Relaxed structures from a DFT study of gaseous SiH(OSiH3); name: hydrido(siloxo)silicon

They can include metastable forms and fragments. An ion may have rearranged or come apart. Learned potentials proposed many of the starting structures.

The neutral form of SiH(OSiH3) (4 H, 1 O and 2 Si atoms, singlet), relaxed in ωB97X-D3(BJ):
7
pbc="F F F"
Si 0.878 0.4 -2.021
H 1.997 -0.152 -1.114
Si -0.576 -0.061 0.667
O -0.339 0.361 -0.913
H 0.704 -0.514 1.262
H -1.575 -1.153 0.72
H -1.088 1.12 1.4

The cation of SiH(OSiH3) (4 H, 1 O and 2 Si atoms, charge +1, doublet), relaxed in ωB97X-D3(BJ):
7
pbc="F F F"
Si 0.227 -1.918 0.871
H 0.516 -3.091 -0.029
Si -0.167 1.131 -0.195
O 0.076 -0.554 0.156
H 1.087 1.537 -0.843
H -1.343 1.138 -1.076
H -0.396 1.758 1.116

The anion of SiH(OSiH3) (4 H, 1 O and 2 Si atoms, charge -1, doublet), relaxed in ωB97X-D3(BJ):
7
pbc="F F F"
Si 1.047 -1.959 0.163
H -0.235 -1.73 1.033
Si -0.158 0.707 -0.228
O 0.997 -0.359 -0.588
H -0.182 1.12 1.207
H -1.538 0.253 -0.575
H 0.07 1.966 -1.013
